Relaxed point defects in AgLuCu3In3Si4S16 (P-4)

Each is one defect in a periodic cell, named by the atoms that it adds and removes. Nearby atoms may have rearranged, and its site needn't be the most stable one. Unless it was free, the lattice is the bulk crystal's, which may come from another functional.

Si in place of one Cu atom (Ag4Cu11In12Lu4S64Si17, charge +3), relaxed in r2SCAN:
112
Lattice="11.3084 0 0 0 11.3084 0 0 0 19.7892" pbc="T T T"
Lu 8.462 2.829 0.003
Lu 2.845 8.479 0.003
Ag 5.655 11.306 0.018
S 1.28 1.525 1.55
S 10.046 4.135 1.539
S 1.264 7.174 1.54
S 10.03 9.784 1.55
S 6.926 1.508 1.586
S 4.403 4.116 1.57
S 6.906 7.191 1.571
S 4.382 9.799 1.586
Si 0.007 2.834 2.625
Si 11.302 8.475 2.625
Si 5.665 2.817 2.671
Si 5.642 8.491 2.671
S 9.928 1.616 3.723
S 1.376 4.052 3.738
S 9.935 7.256 3.738
S 1.382 9.693 3.723
S 4.296 1.62 3.821
S 7.033 4.038 3.782
S 4.276 7.27 3.782
S 7.011 9.689 3.82
In 0.001 0 4.95
In 0.001 5.654 5.021
In 5.655 5.654 5.046
In 5.655 0.001 5.096
Cu 8.509 2.83 5.059
Cu 2.807 2.851 5.065
Cu 2.801 8.479 5.059
Cu 8.504 8.459 5.066
S 1.523 1.431 6.399
S 7.368 1.356 6.444
S 9.741 4.248 6.407
S 4.024 4.299 6.407
S 7.285 7.008 6.407
S 1.568 7.062 6.407
S 9.787 9.879 6.4
S 3.941 9.955 6.443
Si 2.802 0.122 7.421
Si 8.506 5.621 7.447
Si 2.804 5.689 7.445
Si 8.508 11.189 7.421
S 4.214 1.215 8.563
S 7.097 4.429 8.554
S 1.429 4.469 8.568
S 9.883 6.841 8.566
S 4.213 6.881 8.552
S 7.098 10.095 8.565
S 9.917 1.148 8.681
S 1.395 10.162 8.682
In 2.941 2.945 9.75
In 8.372 8.364 9.75
Si 0.002 0.002 9.893
Cu 5.655 0.002 9.887
Cu 0.001 5.655 9.9
Cu 5.656 5.657 9.887
In 8.366 2.938 10.033
In 2.947 8.371 10.035
S 1.145 1.396 11.108
S 10.166 9.916 11.106
S 6.841 1.434 11.224
S 4.43 4.211 11.239
S 10.095 4.208 11.228
S 1.217 7.102 11.227
S 6.884 7.099 11.24
S 4.473 9.876 11.224
Si 5.62 2.805 12.347
Si 5.693 8.505 12.348
Si 11.19 2.799 12.371
Si 0.121 8.512 12.368
S 1.364 3.939 13.341
S 9.948 7.373 13.341
S 9.874 1.522 13.389
S 4.244 1.568 13.382
S 7.012 4.024 13.384
S 4.299 7.286 13.384
S 7.07 9.743 13.382
S 1.435 9.788 13.389
Cu 2.829 2.8 14.725
Cu 8.46 2.808 14.718
In 0.001 5.655 14.674
In 5.656 5.656 14.739
Cu 2.85 8.503 14.717
Cu 8.483 8.51 14.725
In 0.002 0.002 14.831
In 5.656 0.001 14.76
S 7.257 1.373 16.048
S 4.04 4.277 16.003
S 9.694 4.302 15.961
S 1.616 7.008 15.961
S 7.271 7.035 16.003
S 4.055 9.938 16.048
S 1.615 1.38 16.065
S 9.696 9.931 16.064
Si 2.816 5.643 17.111
Si 8.494 5.668 17.11
Si 8.476 0.007 17.162
Si 2.834 11.302 17.162
S 4.135 1.265 18.244
S 9.785 1.282 18.233
S 1.508 4.382 18.196
S 7.195 4.404 18.209
S 4.115 6.907 18.209
S 9.801 6.93 18.195
S 1.524 10.027 18.233
S 7.175 10.043 18.243
Ag 0.001 0 19.785
Lu 2.827 2.845 19.778
Ag 0 5.656 19.763
Ag 5.655 5.654 19.784
Lu 8.481 8.463 19.78

Si in place of one Cu atom (Ag4Cu11In12Lu4S64Si17, charge +2, atomic moments summing to 0.6 μB), loosely relaxed in r2SCAN:
112
Lattice="11.3084 0 0 0 11.3084 0 0 0 19.7892" pbc="T T T"
Lu 8.467 2.817 0.002
Ag 5.656 5.655 0.013
Lu 2.843 8.491 0.004
Ag 5.656 11.307 0
S 1.281 1.533 1.54
S 10.047 4.13 1.533
S 1.263 7.181 1.535
S 10.028 9.778 1.541
S 6.921 1.504 1.577
S 4.405 4.108 1.582
S 6.904 7.202 1.583
S 4.387 9.807 1.579
Si 0.006 2.832 2.628
Si 11.303 8.479 2.629
Si 5.666 2.803 2.684
Si 5.643 8.507 2.685
S 9.937 1.6 3.719
S 1.371 4.052 3.736
S 9.936 7.257 3.734
S 1.375 9.708 3.717
S 4.302 1.606 3.831
S 7.036 4.024 3.784
S 4.271 7.287 3.783
S 7.008 9.705 3.83
In -0.001 5.655 5.03
In 5.655 5.657 5.033
In 0.001 11.306 4.993
In 5.655 0 5.149
Cu 2.805 2.847 5.061
Cu 8.509 2.802 5.059
Cu 2.8 8.507 5.06
Cu 8.504 8.463 5.061
S 1.523 1.442 6.405
S 9.741 4.232 6.385
S 4.02 4.321 6.381
S 7.289 6.99 6.382
S 1.568 7.077 6.385
S 9.785 9.869 6.405
S 7.382 1.337 6.461
S 3.927 9.974 6.461
Si 8.503 5.6 7.432
Si 2.806 5.711 7.433
Si 2.785 0.135 7.468
Si 8.523 11.175 7.469
S 1.451 4.482 8.537
S 9.859 6.828 8.535
S 4.214 1.252 8.563
S 7.113 4.405 8.552
S 4.198 6.905 8.552
S 7.094 10.057 8.564
S 9.927 1.098 8.718
S 1.383 10.213 8.72
In 2.982 3.024 9.794
Cu 5.656 5.656 9.834
In 8.33 8.287 9.794
Cu 5.655 0.001 9.868
Cu 0.001 5.655 9.857
In 8.437 2.891 9.993
In 2.874 8.42 9.993
Si 0.001 0.003 10.113
S 1.316 1.596 11.096
S 9.997 9.714 11.096
S 6.852 1.446 11.205
S 10.112 4.228 11.213
S 1.2 7.081 11.212
S 4.459 9.864 11.206
S 4.491 4.269 11.258
S 6.821 7.041 11.259
Si 5.657 2.826 12.334
Si 11.297 2.863 12.329
Si 0.015 8.447 12.328
Si 5.654 8.483 12.334
S 9.953 1.573 13.333
S 1.359 9.736 13.333
S 4.27 1.601 13.378
S 1.392 4.03 13.386
S 7.045 4.019 13.409
S 4.267 7.29 13.409
S 9.921 7.278 13.386
S 7.043 9.708 13.378
In 5.656 0 14.725
Cu 2.842 2.813 14.724
Cu 8.511 2.79 14.702
In 0.001 5.654 14.734
In 5.656 5.655 14.715
Cu 2.801 8.519 14.702
Cu 8.472 8.496 14.724
In 0.002 0.001 14.77
S 1.607 1.379 16.038
S 7.278 1.358 16.016
S 4.045 4.293 16.014
S 9.702 4.275 16.01
S 1.61 7.034 16.009
S 7.267 7.016 16.014
S 9.704 9.932 16.037
S 4.035 9.95 16.016
Si 2.833 0.007 17.139
Si 8.483 5.647 17.12
Si 2.83 5.663 17.119
Si 8.479 11.302 17.14
S 4.137 1.275 18.228
S 9.778 1.265 18.231
S 1.526 4.39 18.204
S 7.182 4.391 18.229
S 4.13 6.919 18.23
S 9.785 6.92 18.205
S 1.535 10.044 18.23
S 7.174 10.033 18.227
Ag 0.002 -0.001 19.786
Lu 2.838 2.849 19.777
Ag 0.002 5.655 19.76
Lu 8.471 8.46 19.779

Si in place of one In atom (Ag4Cu12In11Lu4S64Si17, charge +1), relaxed in r2SCAN:
112
Lattice="11.3084 0 0 0 11.3084 0 0 0 19.7892" pbc="T T T"
Ag 5.653 0.014 0.023
Lu 2.842 2.815 0.01
Lu 8.471 2.799 0.022
Ag 5.659 5.641 0.02
Lu 2.829 8.49 0.017
Lu 8.44 8.48 0.006
Ag 0.021 5.659 0.175
S 1.343 1.444 1.594
S 6.948 1.494 1.618
S 4.411 4.094 1.578
S 6.877 7.211 1.587
S 4.348 9.817 1.592
S 9.958 9.863 1.565
S 10.069 3.978 1.662
S 1.237 7.336 1.679
Si 0.117 2.74 2.713
Si 5.672 2.806 2.7
Si 5.613 8.509 2.692
Si 11.174 8.578 2.706
S 4.297 1.591 3.803
S 7.036 4.046 3.783
S 1.404 4.055 3.767
S 4.249 7.276 3.784
S 9.883 7.267 3.761
S 6.99 9.727 3.793
S 10.143 1.466 3.977
S 1.143 9.854 3.974
Cu 8.475 8.5 5.049
In 5.645 0.002 5.147
Si 11.297 0.006 5.109
Cu 2.801 2.815 5.059
Cu 8.482 2.822 5.107
In 5.642 5.661 5.102
In 11.299 5.663 5.061
Cu 2.791 8.507 5.098
S 1.462 1.171 6.219
S 9.827 10.146 6.215
S 7.257 1.426 6.428
S 4.022 4.261 6.404
S 9.703 4.302 6.388
S 1.587 7.02 6.393
S 7.266 7.059 6.405
S 4.029 9.889 6.425
Si 8.551 0.117 7.48
Si 2.801 5.637 7.488
Si 8.489 5.681 7.486
Si 2.741 11.2 7.482
S 4.082 1.202 8.49
S 7.218 10.112 8.494
S 9.912 1.285 8.597
S 1.417 4.415 8.557
S 7.119 4.46 8.569
S 4.179 6.855 8.566
S 9.876 6.898 8.556
S 1.384 10.029 8.6
Cu 5.648 0.003 9.778
Cu 11.301 0.003 9.924
In 2.802 2.837 9.908
In 8.477 2.865 9.926
Cu 5.648 5.655 9.882
Cu 11.301 5.658 9.888
In 2.827 8.453 9.925
In 8.504 8.482 9.912
S 1.219 1.452 11.235
S 6.835 1.453 11.152
S 4.432 4.196 11.2
S 10.1 4.212 11.235
S 1.209 7.095 11.23
S 6.874 7.111 11.194
S 4.475 9.854 11.155
S 10.091 9.858 11.242
Si 0.005 2.832 12.327
Si 5.647 2.819 12.295
Si 0.003 8.477 12.328
Si 5.668 8.487 12.296
S 4.277 1.608 13.391
S 9.934 1.615 13.403
S 1.389 4.041 13.409
S 7.03 4.029 13.385
S 4.293 7.275 13.39
S 9.934 7.266 13.413
S 1.388 9.691 13.404
S 7.044 9.692 13.393
In 0.008 -0.001 14.713
Cu 2.844 2.83 14.733
Cu 8.491 2.839 14.728
In 0.01 5.654 14.719
In 5.666 5.652 14.712
Cu 2.839 8.472 14.73
Cu 8.484 8.477 14.743
In 5.663 11.307 14.698
S 1.612 1.372 16.042
S 7.265 1.365 16.027
S 4.059 9.946 16.033
S 9.712 9.94 16.048
S 4.049 4.3 16.053
S 9.72 4.284 16.052
S 1.609 7.025 16.053
S 7.278 7.005 16.059
Si 2.842 0.006 17.125
Si 8.48 0 17.126
Si 8.495 5.635 17.159
Si 2.835 5.669 17.154
S 4.144 1.275 18.233
S 9.774 1.271 18.244
S 7.172 10.054 18.241
S 1.539 4.443 18.325
S 7.186 4.37 18.262
S 4.141 6.932 18.261
S 9.78 6.865 18.335
S 1.548 10.054 18.253
Ag 0.003 0.016 19.783

In in place of one S atom (Ag4Cu12In13Lu4S63Si16, charge +1), loosely relaxed in r2SCAN:
112
Lattice="11.3084 0 0 0 11.3084 0 0 0 19.7892" pbc="T T T"
Ag 0.033 0.026 0.026
Lu 8.491 2.861 0.048
Lu 8.527 8.512 0.026
S 6.893 1.39 1.42
S 4.415 4.064 1.539
S 10.233 4.099 1.467
S 6.908 7.174 1.489
S 1.401 1.467 1.587
S 1.36 7.165 1.576
S 10.133 9.759 1.6
S 4.349 9.745 1.658
Si 5.785 2.788 2.536
Si 0.11 2.794 2.622
Si 0.075 8.435 2.686
Si 5.671 8.423 2.673
S 7.295 4.028 3.385
S 10.021 1.6 3.714
S 7.093 9.653 3.716
S 4.482 1.651 3.835
S 1.44 4.049 3.754
S 4.386 7.188 3.836
S 10.002 7.209 3.766
S 1.426 9.62 3.851
Cu 2.674 2.461 4.786
Cu 8.501 2.844 4.947
In 5.901 5.456 4.899
In 0.002 11.259 5.041
In 0.014 5.603 5.127
Cu 2.885 8.372 5.132
Cu 8.555 8.463 5.058
In 5.756 11.2 5.073
S 7.314 1.394 6.317
S 7.287 7.02 6.323
S 1.571 1.406 6.399
S 9.655 4.252 6.397
S 1.725 6.837 6.422
S 9.708 9.948 6.413
S 4.051 9.966 6.414
In 4.518 3.795 6.744
Si 8.504 0.044 7.483
Si 2.849 0.059 7.462
Si 8.45 5.668 7.455
Si 2.745 5.463 7.732
S 4.2 1.429 8.507
S 7.088 10.156 8.538
S 9.856 1.276 8.575
S 7.03 4.452 8.569
S 9.802 6.856 8.595
S 1.502 10.207 8.618
S 4.122 6.822 8.67
S 1.255 4.396 8.8
Cu 5.627 0.092 9.833
Cu 11.264 0.04 9.904
In 8.441 2.833 9.922
In 2.802 8.508 9.932
In 8.446 8.523 9.87
Cu 5.639 5.689 9.955
Cu 11.159 5.705 10.025
In 2.722 2.86 10.085
S 6.835 1.467 11.224
S 1.164 7.156 11.234
S 6.865 7.162 11.223
S 4.44 9.917 11.173
S 10.052 9.882 11.196
S 1.145 1.423 11.311
S 4.431 4.217 11.266
S 9.983 4.202 11.307
Si 5.649 8.549 12.302
Si 11.26 8.525 12.325
Si 5.641 2.836 12.355
Si 11.227 2.826 12.373
S 4.257 1.619 13.417
S 9.863 1.601 13.446
S 1.322 4.048 13.405
S 7.021 4.049 13.424
S 4.261 7.324 13.36
S 9.887 7.305 13.403
S 1.339 9.735 13.396
S 7.029 9.743 13.401
In 5.644 0.017 14.74
In 11.277 0.012 14.743
Cu 2.796 2.844 14.723
In 5.64 5.704 14.68
In 11.276 5.697 14.708
Cu 2.799 8.507 14.696
Cu 8.452 8.513 14.744
Cu 8.448 2.839 14.78
S 1.584 1.382 16.042
S 4.04 4.32 15.988
S 9.699 4.31 16.041
S 1.594 7.047 16.013
S 7.241 7.031 16.041
S 4.022 9.947 16.018
S 7.231 1.376 16.088
S 9.683 9.955 16.066
Si 2.805 0.002 17.117
Si 2.822 5.674 17.093
Si 8.466 5.663 17.135
Si 8.457 0.002 17.168
S 4.131 1.253 18.209
S 1.529 4.397 18.188
S 7.189 4.378 18.242
S 4.127 6.931 18.206
S 9.765 6.937 18.24
S 1.515 10.045 18.233
S 7.175 10.002 18.243
S 9.75 1.26 18.3
Lu 2.83 2.83 19.732
Ag 0.092 5.763 19.732
Ag 5.51 11.141 19.745
Ag 5.608 5.623 19.753
Lu 2.858 8.499 19.772

In in place of one S atom (Ag4Cu12In13Lu4S63Si16, charge +3), loosely relaxed in r2SCAN:
112
Lattice="11.3084 0 0 0 11.3084 0 0 0 19.7892" pbc="T T T"
Lu 8.484 8.503 0.031
S 1.318 1.516 1.547
S 6.913 1.481 1.521
S 10.074 4.123 1.521
S 4.404 4.125 1.557
S 1.29 7.198 1.575
S 6.878 7.2 1.563
S 4.341 9.816 1.563
S 10.082 9.834 1.552
Si 0.029 2.818 2.602
Si 5.67 2.798 2.61
Si 0.019 8.516 2.635
Si 5.622 8.523 2.637
S 9.973 1.614 3.736
S 7.095 3.998 3.684
S 1.392 4.062 3.707
S 9.908 7.319 3.718
S 4.301 1.628 3.773
S 4.275 7.273 3.761
S 1.39 9.68 3.811
S 7.007 9.716 3.75
In 11.25 5.646 4.885
In 5.781 5.667 4.874
In 11.301 0.001 5.043
Cu 2.808 2.837 5.022
Cu 8.511 2.797 5.037
In 5.655 0.004 5.055
Cu 2.802 8.377 5.141
Cu 8.466 8.519 5.058
S 4.005 4.407 6.272
S 1.624 1.408 6.41
S 7.256 1.406 6.377
S 9.727 4.288 6.367
S 7.26 7.018 6.356
S 4.025 9.952 6.402
S 9.689 9.957 6.398
S 1.422 7.079 6.468
Si 3.131 6.097 7.063
Si 8.464 0.032 7.445
Si 2.85 0.015 7.514
Si 8.463 5.657 7.455
In 0.741 3.56 8.419
S 7.098 4.405 8.515
S 9.817 6.932 8.517
S 9.853 1.239 8.586
S 4.197 1.307 8.566
S 1.447 10.117 8.573
S 7.098 10.181 8.604
S 4.18 6.846 8.674
In 8.419 2.81 9.894
Cu 5.706 5.566 9.903
In 2.764 8.52 9.929
In 8.43 8.523 9.895
Cu 11.221 11.187 9.862
Cu 5.621 0.112 9.957
Cu 10.901 5.885 10.145
S 1.044 1.654 10.896
In 3.472 1.85 10.897
S 4.494 4.137 11.239
S 10.001 4.194 11.243
S 1.193 7.08 11.208
S 6.844 7.098 11.174
S 4.437 9.847 11.204
S 10.057 9.835 11.243
S 6.915 1.467 11.323
Si 11.295 2.87 12.349
Si 5.651 8.453 12.321
Si 11.293 8.467 12.331
Si 5.818 2.967 12.414
S 9.958 1.61 13.393
S 4.347 1.694 13.424
S 1.393 4.071 13.365
S 4.267 7.243 13.377
S 9.927 7.242 13.401
S 1.382 9.706 13.353
S 7.049 9.67 13.363
S 7.154 4.133 13.51
Cu 2.806 2.86 14.725
Cu 2.809 8.47 14.686
Cu 8.488 8.467 14.723
In 0.007 11.286 14.732
Cu 8.566 2.816 14.786
In 0.002 5.66 14.763
In 5.658 5.709 14.79
In 5.702 11.219 14.761
S 1.614 1.369 16
S 7.273 1.355 16.011
S 4.049 4.294 16.03
S 1.614 7.034 16.027
S 4.025 9.923 15.996
S 9.707 9.928 16.021
S 9.742 4.294 16.097
S 7.28 7.051 16.072
Si 2.833 0.007 17.109
Si 2.829 5.666 17.135
Si 8.495 11.298 17.129
Si 8.493 5.669 17.167
S 4.15 1.27 18.183
S 9.79 1.272 18.209
S 1.534 4.403 18.238
S 7.18 4.395 18.238
S 4.142 6.935 18.212
S 1.528 10.049 18.197
S 7.193 10.033 18.225
S 9.783 6.949 18.264
Ag 5.62 11.271 19.75
Ag 0.038 0.038 19.752
Lu 2.862 2.828 19.757
Lu 8.481 2.818 19.774
Ag 0.031 5.703 19.786
Ag 5.64 5.662 19.776
Lu 2.825 8.49 19.76

In in place of one S atom (Ag4Cu12In13Lu4S63Si16, charge -1), loosely relaxed in r2SCAN:
112
Lattice="11.3084 0 0 0 11.3084 0 0 0 19.7892" pbc="T T T"
Ag 0.017 5.691 0.007
Ag 5.653 5.706 0.013
Lu 2.877 8.479 0.01
S 6.936 1.535 1.518
S 1.285 1.552 1.544
S 4.392 4.123 1.515
S 10.059 4.134 1.533
S 6.942 7.229 1.541
S 4.419 9.828 1.529
S 10.044 9.858 1.503
S 1.254 7.248 1.55
Si 5.669 2.838 2.628
Si 11.302 8.58 2.635
Si 0.015 2.849 2.658
Si 5.682 8.538 2.651
S 4.315 1.61 3.727
S 9.965 1.614 3.746
S 7.04 4.083 3.676
S 4.313 7.31 3.705
S 9.93 7.347 3.704
S 1.37 9.817 3.694
S 1.367 4.065 3.757
S 7.038 9.759 3.758
Cu 2.869 2.848 5.037
Cu 8.458 2.832 4.986
In 5.657 5.679 5.041
In 0.043 5.785 5.015
Cu 2.85 8.586 4.951
In 5.669 0.043 5.117
In 0.043 0.064 5.128
Cu 8.496 8.531 5.06
S 9.644 4.385 6.232
S 1.691 7.125 6.235
S 4.098 4.292 6.317
S 4.03 9.959 6.346
S 1.666 1.436 6.44
S 7.309 1.417 6.392
S 7.258 7.074 6.371
S 9.721 9.972 6.396
Si 2.696 5.553 7.395
Si 2.894 0.021 7.536
Si 8.5 0.026 7.495
Si 8.456 5.691 7.457
In 0.643 4.181 8.445
S 4.128 6.78 8.541
S 7.094 10.122 8.546
S 4.292 1.151 8.608
S 9.872 1.215 8.626
S 7.133 4.445 8.567
S 9.811 6.922 8.576
S 1.467 10.123 8.588
In 2.765 2.891 9.785
In 2.811 8.413 9.821
In 8.474 2.828 9.935
Cu 5.606 5.624 9.874
In 8.42 8.519 9.884
Cu 5.657 11.247 9.949
Cu 0.028 0.02 9.971
Cu 10.821 5.747 10.213
S 6.888 1.412 11.244
S 1.163 7.023 11.171
S 6.856 7.079 11.183
S 4.407 9.785 11.209
S 10.093 9.805 11.219
S 4.489 4.169 11.264
S 1.225 1.328 11.414
S 9.939 4.115 11.494
Si 5.667 2.804 12.319
Si 5.641 8.43 12.291
Si 11.292 8.408 12.294
Si 11.298 2.698 12.399
S 4.284 1.578 13.406
S 1.363 3.98 13.435
S 4.277 7.212 13.392
S 9.912 7.22 13.41
S 1.381 9.59 13.389
S 7.024 9.643 13.384
S 9.89 1.54 13.513
S 7.051 3.974 13.464
Cu 2.846 2.791 14.735
In 5.653 5.598 14.685
In 11.301 5.599 14.7
Cu 2.843 8.419 14.726
Cu 8.47 8.45 14.728
In 0.023 11.226 14.674
In 5.655 11.271 14.674
Cu 8.47 2.781 14.809
S 1.614 1.3 16.014
S 1.594 6.982 16.03
S 7.246 6.983 16.028
S 4.063 9.894 16.019
S 9.712 9.89 16.039
S 7.23 1.307 16.066
S 4.049 4.26 16.051
S 9.704 4.261 16.073
Si 2.823 5.632 17.124
Si 8.475 5.639 17.132
Si 2.844 11.262 17.106
Si 8.485 11.258 17.118
S 4.135 1.238 18.201
S 9.778 1.236 18.21
S 4.123 6.912 18.217
S 9.789 6.91 18.216
S 1.554 10.006 18.241
S 7.189 9.993 18.23
S 1.529 4.381 18.257
S 7.181 4.395 18.272
Ag 0.064 0.045 19.749
Ag 5.693 0.012 19.746
Lu 2.852 2.8 19.764
Lu 8.513 2.818 19.771
Lu 8.526 8.481 19.778

In in place of one S atom (Ag4Cu12In13Lu4S63Si16, charge -3), loosely relaxed in r2SCAN:
112
Lattice="11.3084 0 0 0 11.3084 0 0 0 19.7892" pbc="T T T"
Lu 2.797 2.837 0.033
Ag 5.745 5.886 0.042
Lu 2.699 8.567 0.415
S 1.026 6.785 1.258
S 10.031 9.622 1.33
S 4.85 9.7 1.264
S 1.19 1.556 1.496
S 4.47 4.145 1.456
S 7.012 1.556 1.578
S 9.887 4.023 1.635
S 7.154 7.066 1.734
Si 0.086 8.318 2.371
Si 5.68 2.856 2.631
Si 11.209 2.732 2.743
Si 5.872 8.504 2.659
S 1.763 9.529 2.786
S 4.3 1.626 3.692
S 1.33 4.02 3.705
S 7.056 4.034 3.731
S 4.412 7.401 3.722
S 10.071 7.465 3.815
S 7.131 9.788 3.804
S 10.014 1.474 3.868
Cu 2.736 8.736 4.761
Cu 8.511 2.742 4.997
Cu 2.854 2.852 5.04
In 0.077 5.743 5.004
In 5.718 5.707 5.003
In 5.676 0.066 5.099
Cu 8.521 8.604 5.17
In 0.44 10.941 5.19
S 1.749 7.178 6.122
S 9.639 4.357 6.217
S 4.138 4.347 6.252
S 3.857 10.172 6.253
S 7.268 1.419 6.43
S 7.291 7.06 6.386
S 1.623 1.78 6.678
S 9.615 9.896 6.675
Si 2.744 5.616 7.309
Si 8.472 5.654 7.457
Si 2.862 0.282 7.571
Si 8.402 11.303 7.571
In 0.769 4.124 8.307
S 4.138 6.835 8.524
S 7.114 4.445 8.588
S 9.828 6.842 8.607
S 1.487 10.266 8.602
S 9.782 1.218 8.695
S 4.335 1.254 8.706
S 6.936 10.183 8.671
In 8.412 8.538 9.748
In 2.786 8.485 9.76
In 2.82 3.027 9.853
Cu 5.606 5.671 9.876
Cu -0.001 0.062 9.997
In 8.448 2.844 9.976
Cu 5.579 0 10.094
Cu 10.923 5.589 10.117
S 1.159 7.035 11.1
S 6.849 7.137 11.177
S 10.075 9.79 11.186
S 6.869 1.457 11.341
S 4.333 9.808 11.274
S 1.23 1.384 11.409
S 4.524 4.257 11.358
S 9.945 4.133 11.513
Si 11.279 8.393 12.24
Si 5.621 8.459 12.291
Si 11.298 2.723 12.413
Si 5.671 2.86 12.399
S 4.257 7.243 13.409
S 9.915 7.212 13.391
S 1.371 9.567 13.361
S 7.001 9.675 13.39
S 9.901 1.54 13.516
S 4.274 1.654 13.492
S 1.355 3.987 13.493
S 7.057 4.031 13.528
In 0.049 11.219 14.647
In 5.607 5.639 14.714
In 11.301 5.631 14.729
Cu 8.469 8.458 14.686
In 5.631 11.285 14.699
Cu 2.829 2.839 14.841
Cu 8.48 2.783 14.8
Cu 2.816 8.433 14.754
S 1.614 1.256 16.041
S 7.245 1.32 16.049
S 7.224 7.023 16.009
S 4.064 9.892 16.046
S 9.726 9.886 15.996
S 4.033 4.344 16.134
S 9.678 4.275 16.059
S 1.565 7.018 16.079
Si 8.435 5.654 17.099
Si 8.512 11.259 17.077
Si 2.768 5.682 17.236
Si 2.831 11.223 17.171
S 7.17 10.015 18.135
S 9.795 1.224 18.184
S 1.477 4.27 18.169
S 7.125 4.44 18.244
S 9.763 6.904 18.165
S 4.076 1.257 18.255
S 1.585 9.948 18.301
S 3.925 6.953 18.467
Ag 5.887 0.251 19.641
Ag 10.962 5.245 19.607
Lu 8.479 2.813 19.713
Lu 8.362 8.382 19.709
Ag 0.021 11.279 19.746

In in place of one S atom (Ag4Cu12In13Lu4S63Si16, charge +2, atomic moments summing to 0.7 μB), loosely relaxed in r2SCAN:
112
Lattice="11.3084 0 0 0 11.3084 0 0 0 19.7892" pbc="T T T"
Ag 0.038 0.012 0.017
Lu 8.494 2.84 0.003
Lu 8.515 8.495 0.022
S 6.898 1.434 1.456
S 10.168 4.103 1.493
S 6.898 7.155 1.508
S 1.381 1.485 1.57
S 4.399 4.086 1.564
S 1.343 7.162 1.575
S 4.35 9.757 1.647
S 10.116 9.762 1.594
Si 0.084 2.796 2.609
Si 5.752 2.806 2.56
Si 0.064 8.444 2.673
Si 5.663 8.432 2.653
S 7.228 4.024 3.52
S 10.008 1.597 3.717
S 1.425 4.05 3.739
S 7.084 9.642 3.717
S 4.344 7.208 3.819
S 9.99 7.219 3.765
S 1.418 9.638 3.83
S 4.465 1.658 3.865
Cu 2.654 2.481 4.8
In 5.871 5.568 4.899
Cu 8.514 2.816 4.978
In 11.303 11.258 5.034
In 11.306 5.597 5.091
Cu 2.875 8.413 5.121
Cu 8.539 8.456 5.066
In 5.752 11.192 5.064
S 7.295 1.383 6.329
S 1.563 1.407 6.405
S 9.67 4.245 6.398
S 1.714 6.868 6.386
S 7.278 7.024 6.358
S 9.702 9.94 6.408
S 4.052 9.97 6.419
In 4.578 3.657 6.768
Si 8.498 0.028 7.486
Si 2.843 0.06 7.46
Si 8.462 5.648 7.457
Si 2.747 5.566 7.712
S 4.203 1.43 8.517
S 7.088 10.143 8.546
S 9.856 1.26 8.567
S 7.042 4.434 8.561
S 4.159 6.848 8.641
S 9.808 6.854 8.584
S 1.508 10.198 8.619
S 1.327 4.403 8.763
Cu 5.64 0.09 9.839
Cu 11.27 0.033 9.9
In 8.448 2.805 9.924
Cu 5.645 5.676 9.931
In 8.452 8.522 9.891
Cu 11.183 5.684 9.997
In 2.813 8.522 9.957
In 2.749 2.856 10.139
S 6.837 1.469 11.231
S 1.178 7.147 11.223
S 6.859 7.156 11.212
S 4.453 9.921 11.175
S 10.065 9.878 11.195
S 1.155 1.411 11.306
S 4.448 4.231 11.273
S 10.024 4.182 11.26
Si 5.654 8.542 12.311
Si 11.266 8.516 12.329
Si 5.655 2.845 12.371
Si 11.247 2.816 12.38
S 4.266 1.624 13.416
S 9.87 1.604 13.44
S 1.332 4.05 13.401
S 7.036 4.062 13.423
S 4.262 7.319 13.359
S 9.89 7.289 13.389
S 1.344 9.728 13.391
S 7.036 9.743 13.393
In 5.648 0.013 14.745
In 11.28 0.007 14.748
Cu 2.802 2.845 14.723
In 5.639 5.704 14.695
In 11.277 5.692 14.719
Cu 2.803 8.506 14.695
Cu 8.455 8.505 14.732
Cu 8.454 2.84 14.778
S 1.589 1.383 16.035
S 4.037 4.319 15.994
S 9.698 4.308 16.046
S 1.595 7.049 16.01
S 7.242 7.04 16.04
S 4.027 9.942 16.017
S 7.239 1.375 16.081
S 9.684 9.941 16.054
Si 2.808 0.001 17.111
Si 2.816 5.675 17.097
Si 8.463 5.668 17.132
Si 8.465 11.304 17.156
S 4.129 1.251 18.213
S 1.521 4.4 18.193
S 7.182 4.381 18.235
S 4.119 6.931 18.213
S 9.765 6.935 18.24
S 1.513 10.041 18.218
S 9.772 1.248 18.274
S 7.183 10.011 18.251
Lu 2.837 2.838 19.727
Ag 5.6 5.614 19.749
Ag 0.065 5.739 19.745
Lu 2.84 8.502 19.767
Ag 5.538 11.17 19.754
